Relaxed structures: RbAuZnS2

One point defect at a time was put into RbAuZnS2: Au-on-S antisite; Rb vacancy; Zn-on-Au antisite. The perfect cell has 30 atoms. Its lattice was held, and the atoms relaxed.

RbAuZnS2 (Cmme), relaxed in r2SCAN:
{"group": "Cmme", "cell": {"a": 6.074, "b": 13.11, "c": 6.339}, "sites": [["Au", "4d", 0, 0, 0.5], ["Rb", "4g", 0, 0.25, 0.7466], ["S", "8m", 0, 0.1012, 0.1977], ["Zn", "4a", 0.25, 0, 0]]}

RbAuZnS2 (Cmme), relaxed in PBEsol:
{"group": "Cmme", "cell": {"a": 5.984, "b": 12.884, "c": 6.33}, "sites": [["Au", "4d", 0, 0, 0.5], ["Rb", "4g", 0, 0.25, 0.2508], ["S", "8m", 0, 0.1025, 0.8007], ["Zn", "4a", 0.25, 0, 0]]}

RbAuZnS2 (started in Cmme), relaxed in r2SCAN+D3(BJ)-ATM:
{"group": "C2/m", "cell": {"a": 6.024, "b": 13.004, "c": 6.285, "beta": 90.0}, "sites": [["Au", "4f", 0.25, 0.25, 0.5], ["Rb", "4i", 0.2499, 0.5, 0.7439], ["S", "8j", 0.25, 0.3533, 0.1976], ["Zn", "4g", 0, 0.25, 0]]}

A neutral Au-on-S antisite in RbAuZnS2 (Cmme), 30-atom cell, relaxed in r2SCAN:
30
Lattice="6.0739 0 -6.3385 -3.0369 -6.5552 -6.3385 -3.0369 6.5552 -6.3385" pbc="T T T"
Au -0.119 -0.013 -15.829
S -0.118 -1.402 -13.932
S -3.106 1.204 -13.905
Zn 1.614 0.075 -13.055
Zn -4.542 -0.165 -12.586
Zn -1.506 -0.022 -12.593
S 3.051 -1.244 -11.661
S 0.135 1.366 -11.64
S 2.976 -5.354 -11.49
S -0.057 5.15 -11.441
S -2.986 -1.21 -11.189
Rb 0.063 -3.271 -11.129
Rb -3.064 3.213 -11.133
Rb 3.086 3.287 -10.645
Au 0.043 0.13 -9.664
Au 3.054 -0.095 -9.636
Au -0.041 6.489 -9.523
Au -3.356 0.122 -9.121
Rb -2.923 -3.34 -8.025
Rb 2.808 -3.243 -7.99
Rb 0.228 3.307 -7.871
S -0.085 -1.144 -7.718
S 3.089 1.161 -7.662
S -3.002 4.904 -7.53
Au -2.865 2.188 -7.437
Zn 4.546 -0.183 -6.369
Zn -1.547 0.241 -6.426
Zn 1.496 -0.031 -6.344
S 0.071 1.228 -4.933
Au 0.021 -0.239 -3.094

A neutral Au-on-S antisite in RbAuZnS2 (Cmme), 30-atom cell, relaxed in PBEsol:
30
Lattice="5.984 0 -6.3306 -2.9918 -6.4418 -6.3304 -2.9918 6.4418 -6.3304" pbc="T T T"
Au -0.107 -0.008 -15.799
S -0.085 -1.379 -13.913
S -3.058 1.169 -13.878
Zn 1.612 0.111 -13.033
Zn -1.459 -0.02 -12.559
Zn -4.46 -0.186 -12.543
S 3.007 -1.252 -11.655
S 0.158 1.384 -11.616
S 2.93 -5.267 -11.468
S -0.076 5.048 -11.417
Rb 0.07 -3.223 -11.154
S -2.912 -1.183 -11.121
Rb 3.088 3.208 -10.63
Au 0.056 0.133 -9.666
Au 3.017 -0.123 -9.634
Au -0.05 6.373 -9.507
Au -3.256 0.15 -9.092
Rb -2.868 -3.299 -7.989
Rb 2.712 -3.183 -7.947
Rb 0.249 3.239 -7.854
S -0.108 -1.133 -7.737
S 3.042 1.124 -7.67
Au -2.871 2.265 -7.456
S -2.942 4.787 -7.524
Zn -1.577 0.265 -6.491
Zn 4.473 -0.2 -6.355
Zn 1.447 -0.033 -6.34
S 0.027 1.205 -4.939
Rb -0.062 -3.281 -4.79
Au 0.01 -0.246 -3.096

A neutral Rb vacancy in RbAuZnS2 (Cmme), 30-atom cell, relaxed in r2SCAN:
29
Lattice="6.0739 0 -6.3385 -3.0369 -6.5552 -6.3385 -3.0369 6.5552 -6.3385" pbc="T T T"
Au 0 -0.008 -15.831
Rb 0.11 3.278 -14.37
S -0.014 -1.33 -13.918
Zn -1.525 0.054 -12.672
Zn 1.518 -0.023 -12.645
Zn -4.54 0.072 -12.648
S 3.018 -5.217 -11.387
S -3.034 -1.303 -11.431
S 3.018 -1.339 -11.387
S 0.024 1.328 -11.426
S 0.024 5.228 -11.426
Rb -0.066 -3.278 -11.094
Rb 3.08 3.278 -11.05
Au 0.002 -6.546 -9.518
Au -3.03 0.001 -9.503
Au 0.002 -0.01 -9.518
Au 3.037 0.008 -9.492
Rb -0.275 3.278 -8.214
Rb -2.91 -3.278 -7.821
S 0.008 -5.212 -7.617
S 0.008 -1.343 -7.617
S -3.024 1.274 -7.558
S 3.023 1.33 -7.58
S -3.024 5.281 -7.558
Zn -1.503 -0.072 -6.309
Zn 1.512 -0.054 -6.333
Zn 4.555 0.023 -6.307
S 0.002 1.303 -5.092
Au 0.006 -0.001 -3.165

A neutral Rb vacancy in RbAuZnS2 (Cmme), 30-atom cell, relaxed in PBEsol:
29
Lattice="5.984 0 -6.3306 -2.9918 -6.4418 -6.3304 -2.9918 6.4418 -6.3304" pbc="T T T"
Au 0.002 -0.008 -15.812
Rb 0.091 3.221 -14.311
S -0.015 -1.322 -13.909
Zn -1.503 0.054 -12.657
Zn 1.495 -0.024 -12.625
Zn -4.471 0.073 -12.634
S 2.977 -5.108 -11.364
S -2.989 -1.299 -11.411
S 2.977 -1.334 -11.364
S 0.022 1.323 -11.4
S 0.022 5.119 -11.4
Rb -0.068 -3.221 -11.11
Rb 3.045 3.221 -11.069
Au 0.003 -6.429 -9.506
Au -2.986 -0.007 -9.492
Au 0.003 -0.013 -9.506
Au 2.994 0.008 -9.481
Rb -0.255 3.221 -8.183
Rb -2.877 -3.221 -7.789
S 0.009 -5.101 -7.618
S 0.009 -1.341 -7.618
S -2.98 1.265 -7.562
S 2.977 1.322 -7.579
S -2.98 5.177 -7.562
Zn -1.479 -0.073 -6.304
Zn 1.489 -0.054 -6.326
Zn 4.487 0.024 -6.295
S 0.002 1.299 -5.08
Au 0.005 0.007 -3.162

A neutral Zn-on-Au antisite in RbAuZnS2 (Cmme), 30-atom cell, relaxed in r2SCAN:
{"group": "P-1", "cell": {"a": 8.779, "b": 9.611, "c": 9.611, "alpha": 86.01, "beta": 75.07, "gamma": 75.07}, "sites": [["Au", "1a", 0, 0, 0], ["Au", "2i", 0.303, 0.3464, 0.343], ["Au", "2i", 0.3459, 0.8323, 0.8303], ["Rb", "2i", 0.0815, 0.3308, 0.8382], ["Rb", "2i", 0.2507, 0.0092, 0.502], ["Rb", "2i", 0.4144, 0.666, 0.1669], ["S", "2i", 0.0996, 0.9966, 0.2017], ["S", "2i", 0.1125, 0.7115, 0.4996], ["S", "2i", 0.2182, 0.3344, 0.1344], ["S", "2i", 0.2433, 0.6318, 0.8349], ["S", "2i", 0.4196, 0.3386, 0.5366], ["S", "2i", 0.4391, 0.0371, 0.8318], ["Zn", "1g", 0, 0.5, 0.5], ["Zn", "2i", 0.0121, 0.7552, 0.7482], ["Zn", "2i", 0.3298, 0.0832, 0.0833], ["Zn", "2i", 0.3395, 0.5905, 0.5833]]}

A neutral Zn-on-Au antisite in RbAuZnS2 (Cmme), 30-atom cell, relaxed in PBEsol:
{"group": "P-1", "cell": {"a": 8.711, "b": 9.514, "c": 9.514, "alpha": 85.23, "beta": 74.48, "gamma": 74.48}, "sites": [["Au", "1a", 0, 0, 0], ["Au", "2i", 0.3067, 0.3445, 0.3416], ["Au", "2i", 0.3454, 0.8318, 0.8303], ["Rb", "2i", 0.0828, 0.331, 0.8396], ["Rb", "2i", 0.2495, 0.0068, 0.5011], ["Rb", "2i", 0.4162, 0.6676, 0.1675], ["S", "2i", 0.0987, 0.9954, 0.2029], ["S", "2i", 0.1109, 0.7104, 0.4967], ["S", "2i", 0.2197, 0.3364, 0.1336], ["S", "2i", 0.243, 0.6307, 0.8362], ["S", "2i", 0.4203, 0.3361, 0.5372], ["S", "2i", 0.4382, 0.0374, 0.8301], ["Zn", "1g", 0, 0.5, 0.5], ["Zn", "2i", 0.0114, 0.7543, 0.7478], ["Zn", "2i", 0.3298, 0.0833, 0.0833], ["Zn", "2i", 0.3391, 0.5897, 0.5828]]}

A neutral Zn-on-Au antisite in RbAuZnS2 (Cmme), 30-atom cell, relaxed in r2SCAN+D3(BJ)-ATM:
{"group": "P-1", "cell": {"a": 8.705, "b": 9.531, "c": 9.531, "alpha": 86.03, "beta": 75.09, "gamma": 75.09}, "sites": [["Au", "1a", 0, 0, 0], ["Au", "2i", 0.303, 0.3463, 0.3426], ["Au", "2i", 0.3463, 0.832, 0.8299], ["Rb", "2i", 0.0794, 0.3297, 0.8357], ["Rb", "2i", 0.2524, 0.0101, 0.5032], ["Rb", "2i", 0.4141, 0.665, 0.1652], ["S", "2i", 0.0996, 0.9941, 0.2039], ["S", "2i", 0.1126, 0.7131, 0.4979], ["S", "2i", 0.2182, 0.336, 0.1319], ["S", "2i", 0.2434, 0.6296, 0.8371], ["S", "2i", 0.4198, 0.3362, 0.5383], ["S", "2i", 0.4392, 0.0391, 0.8297], ["Zn", "1g", 0, 0.5, 0.5], ["Zn", "2i", 0.0122, 0.7554, 0.7484], ["Zn", "2i", 0.3296, 0.083, 0.0831], ["Zn", "2i", 0.3395, 0.5902, 0.5834]]}
